Relaxed structures: I41/amd WB(001) on C2/m MnPS3(001)

10 cells of WB(001) on 3 of MnPS3(001), with [100] along [100]; the film is strained by +0.3% and −3.5% in the plane and +1.6% along its normal. The learned potential PET-MAD placed the film on the substrate, for up to three pairs of terminations. DFT then relaxed up to 6 Å on each side of the interface, with the rest of the substrate held and the rest of the film rigid, and the same atoms of each slab alone.

The interface (60 B, 18 Mn, 18 P, 54 S and 60 W atoms), relaxed in r2SCAN+rVV10:
210
Lattice="6.0274 0 0 3.0137 15.6575 0 0 0 43.2" pbc="T T F"
S 3.108 0 6.565
S 6.046 1.696 6.557
S 3.032 3.523 6.557
S 6.121 5.219 6.565
S 3.032 6.915 6.557
S 6.046 8.742 6.557
S 3.108 10.438 6.565
S 6.046 12.134 6.557
S 3.032 13.962 6.557
P 5.069 0 7.077
P 2.055 5.219 7.077
P 5.069 10.438 7.077
Mn 2.052 1.744 8.174
Mn 5.066 3.475 8.174
Mn 5.066 6.963 8.174
Mn 2.052 8.694 8.174
Mn 8.08 12.182 8.174
Mn 5.066 13.913 8.174
P 5.063 0 9.271
P 2.05 5.219 9.271
P 5.063 10.438 9.271
S 0.997 0 9.783
S 4.086 1.696 9.791
S 1.073 3.523 9.791
S 4.011 5.219 9.783
S 7.1 6.915 9.791
S 4.086 8.742 9.791
S 7.025 10.438 9.783
S 4.086 12.134 9.791
S 7.1 13.962 9.791
S 5.095 0 13.062
S 2.006 1.696 13.054
S 5.019 3.523 13.054
S 2.081 5.219 13.062
S 5.019 6.915 13.054
S 2.006 8.742 13.054
S 5.095 10.438 13.062
S 8.033 12.134 13.054
S 5.019 13.962 13.054
P 1.029 0 13.574
P 4.043 5.219 13.574
P 7.056 10.438 13.574
Mn 4.04 1.744 14.671
Mn 1.026 3.475 14.671
Mn 7.054 6.963 14.671
Mn 4.04 8.694 14.671
Mn 4.04 12.182 14.671
Mn 7.054 13.913 14.671
P 1.023 0 15.768
P 4.037 5.219 15.768
P 7.051 10.438 15.768
S 2.985 0 16.28
S 6.074 1.696 16.288
S 3.06 3.523 16.288
S 5.998 5.219 16.28
S 3.06 6.915 16.288
S 6.074 8.742 16.288
S 2.985 10.438 16.28
S 6.074 12.134 16.288
S 3.06 13.962 16.288
S 7.051 7.124 19.692
S 7.019 14.018 19.672
S 1.207 0.187 19.836
S 4.106 1.708 19.813
S 1.135 3.766 19.838
S 4.279 5.313 19.848
S 3.883 12.162 19.886
S 3.914 8.966 20.01
S 6.991 10.505 20.008
P 3.155 0 20.509
P 6.234 5.479 20.535
P 2.87 10.579 20.731
Mn 3.089 14.147 21.142
Mn 6.168 2.042 21.239
Mn 3.259 3.504 21.217
Mn 3.111 6.967 21.164
Mn 5.976 12.324 21.327
Mn 6.016 8.737 21.491
P 6.367 5.674 22.889
S 1.742 7.626 22.949
S 7.971 12.909 22.878
S 4.873 13.805 22.906
P 6.257 15.515 22.876
S 5.205 0.716 22.956
S 2.03 1.497 22.997
S 5.085 3.924 22.971
S 2.122 4.463 23.033
S 4.766 7.204 22.954
S 4.951 10.56 22.993
P 2.856 10.924 23.105
B 6.513 15.16 24.903
B 6.491 5.782 24.951
B 3.511 2.644 25.135
B 6.52 2.645 25.147
B 3.497 8.909 25.12
B 6.503 8.918 25.132
B 3.507 12.03 25.121
B 3.49 5.786 25.151
B 6.514 12.024 25.159
B 3.501 15.161 25.161
W 1.993 1.123 25.441
W 5.035 1.053 25.44
W 2.012 4.228 25.447
W 5 4.166 25.431
W 1.96 7.384 25.425
W 4.956 7.353 25.421
W 2.035 10.461 25.447
W 4.982 13.603 25.404
W 8.001 13.56 25.433
W 5.044 10.468 25.46
W 6.505 5.782 27.333
W 6.512 15.168 27.315
W 6.515 2.633 27.401
W 3.508 2.657 27.396
W 3.504 5.782 27.408
W 3.497 8.897 27.39
W 6.504 8.91 27.403
W 3.503 12.047 27.376
W 6.511 12.04 27.402
W 3.505 15.171 27.404
B 8.019 13.611 28.05
B 1.998 1.08 28.056
B 5.007 1.077 28.055
B 1.992 4.216 28.057
B 5.01 4.216 28.057
B 1.987 7.34 28.055
B 5.005 7.345 28.061
B 5.008 10.475 28.069
B 8.024 10.476 28.063
B 5.008 13.607 28.056
B 0.488 1.078 29.131
B 3.505 1.075 29.101
B 3.501 4.217 29.128
B 6.516 4.22 29.104
B 3.497 7.343 29.131
B 6.512 7.337 29.108
B 3.502 10.477 29.119
B 6.518 10.477 29.131
B 3.5 13.609 29.124
B 6.514 13.615 29.102
W 1.994 2.648 29.844
W 5.006 2.649 29.846
W 1.985 5.778 29.84
W 5.016 5.779 29.841
W 1.993 8.908 29.847
W 5.008 8.909 29.848
W 5.008 12.045 29.845
W 8.024 12.046 29.842
W 5.021 15.175 29.835
W 8.011 15.173 29.836
W 0.488 1.082 31.636
W 3.502 1.082 31.636
W 3.502 4.213 31.636
W 6.516 4.213 31.636
W 3.502 7.345 31.636
W 6.516 7.345 31.636
W 3.502 10.476 31.636
W 6.516 10.476 31.636
W 3.502 13.608 31.636
W 6.516 13.608 31.636
B 1.995 2.65 32.338
B 5.008 2.65 32.338
B 1.995 5.781 32.338
B 5.008 5.781 32.338
B 1.995 8.913 32.338
B 5.008 8.913 32.338
B 5.008 12.044 32.338
B 8.022 12.044 32.338
B 5.008 15.175 32.338
B 8.022 15.175 32.338
B 1.994 1.084 33.426
B 5.008 1.084 33.426
B 1.994 4.216 33.426
B 5.008 4.216 33.426
B 1.994 7.347 33.426
B 5.008 7.347 33.426
B 5.008 10.479 33.426
B 8.021 10.479 33.426
B 5.008 13.61 33.426
B 8.021 13.61 33.426
W 3.502 2.649 34.08
W 6.516 2.649 34.08
W 3.502 5.781 34.08
W 6.516 5.781 34.08
W 3.502 8.912 34.08
W 6.516 8.912 34.08
W 3.502 12.043 34.08
W 6.516 12.043 34.08
W 3.502 15.175 34.08
W 6.516 15.175 34.08
W 1.995 1.084 35.924
W 5.008 1.084 35.924
W 1.995 4.215 35.924
W 5.008 4.215 35.924
W 1.995 7.347 35.924
W 5.008 7.347 35.924
W 5.008 10.478 35.924
W 8.022 10.478 35.924
W 5.008 13.61 35.924
W 8.022 13.61 35.924
B 3.501 2.65 36.42
B 6.515 2.65 36.42
B 3.501 5.781 36.42
B 6.515 5.781 36.42
B 3.501 8.913 36.42
B 6.515 8.913 36.42
B 3.501 12.044 36.42
B 6.515 12.044 36.42
B 3.501 15.176 36.42
B 6.515 15.176 36.42

The strained slab of I41/amd WB(001) alone (60 B and 60 W atoms), relaxed in r2SCAN+rVV10:
120
Lattice="6.0274 0 0 3.0137 15.6575 0 0 0 25.6" pbc="T T F"
B 3.521 2.7 7.131
B 6.535 2.7 7.131
B 3.521 5.832 7.131
B 6.535 5.832 7.131
B 3.521 8.963 7.131
B 6.535 8.963 7.131
B 3.521 12.095 7.131
B 6.535 12.095 7.131
B 3.521 15.226 7.131
B 6.535 15.227 7.131
W 2.014 1.135 7.594
W 5.028 1.135 7.594
W 2.014 4.266 7.594
W 5.028 4.266 7.594
W 2.014 7.398 7.594
W 5.028 7.398 7.594
W 5.028 10.529 7.594
W 8.042 10.529 7.594
W 5.028 13.661 7.594
W 8.042 13.661 7.594
W 3.521 2.7 9.435
W 6.535 2.7 9.435
W 3.521 5.832 9.435
W 6.535 5.832 9.435
W 3.521 8.964 9.435
W 6.535 8.964 9.435
W 3.521 12.095 9.435
W 6.535 12.095 9.435
W 3.521 15.227 9.435
W 6.535 15.227 9.435
B 2.014 1.135 10.12
B 5.028 1.135 10.12
B 2.014 4.266 10.12
B 5.028 4.266 10.12
B 2.014 7.398 10.12
B 5.028 7.398 10.12
B 5.028 10.529 10.12
B 8.042 10.529 10.12
B 5.028 13.661 10.12
B 8.042 13.661 10.12
B 0.507 1.135 11.186
B 3.521 1.135 11.186
B 3.521 4.266 11.186
B 6.535 4.266 11.186
B 3.521 7.398 11.186
B 6.535 7.398 11.186
B 3.521 10.529 11.186
B 6.535 10.529 11.186
B 3.521 13.661 11.186
B 6.535 13.661 11.186
W 2.014 2.701 11.89
W 5.028 2.701 11.89
W 2.014 5.832 11.89
W 5.028 5.832 11.89
W 2.014 8.964 11.89
W 5.028 8.964 11.89
W 5.028 12.095 11.89
W 8.042 12.095 11.89
W 5.028 15.226 11.89
W 8.042 15.227 11.89
W 0.508 1.135 13.701
W 3.521 1.135 13.701
W 3.521 4.266 13.701
W 6.535 4.266 13.701
W 3.521 7.398 13.701
W 6.535 7.398 13.701
W 3.521 10.529 13.701
W 6.535 10.529 13.701
W 3.521 13.661 13.701
W 6.535 13.661 13.701
B 2.014 2.702 14.403
B 5.028 2.702 14.403
B 2.014 5.834 14.403
B 5.028 5.834 14.403
B 2.014 8.965 14.403
B 5.028 8.965 14.403
B 5.028 12.097 14.403
B 8.041 12.097 14.403
B 5.028 15.228 14.403
B 8.041 15.228 14.403
B 2.013 1.137 15.491
B 5.027 1.137 15.491
B 2.013 4.268 15.491
B 5.027 4.268 15.491
B 2.013 7.4 15.491
B 5.027 7.4 15.491
B 5.027 10.531 15.491
B 8.041 10.531 15.491
B 5.027 13.663 15.491
B 8.041 13.663 15.491
W 3.521 2.702 16.145
W 6.535 2.702 16.145
W 3.521 5.833 16.145
W 6.535 5.833 16.145
W 3.521 8.965 16.145
W 6.535 8.965 16.145
W 3.521 12.096 16.145
W 6.535 12.096 16.145
W 3.521 15.228 16.145
W 6.535 15.228 16.145
W 2.014 1.137 17.988
W 5.027 1.137 17.988
W 2.014 4.268 17.988
W 5.027 4.268 17.988
W 2.014 7.4 17.988
W 5.028 7.4 17.988
W 5.027 10.531 17.988
W 8.041 10.531 17.988
W 5.027 13.662 17.988
W 8.041 13.662 17.988
B 3.52 2.702 18.485
B 6.534 2.702 18.485
B 3.52 5.834 18.485
B 6.534 5.834 18.485
B 3.52 8.965 18.485
B 6.534 8.965 18.485
B 3.52 12.097 18.485
B 6.534 12.097 18.485
B 3.52 15.228 18.485
B 6.534 15.228 18.485
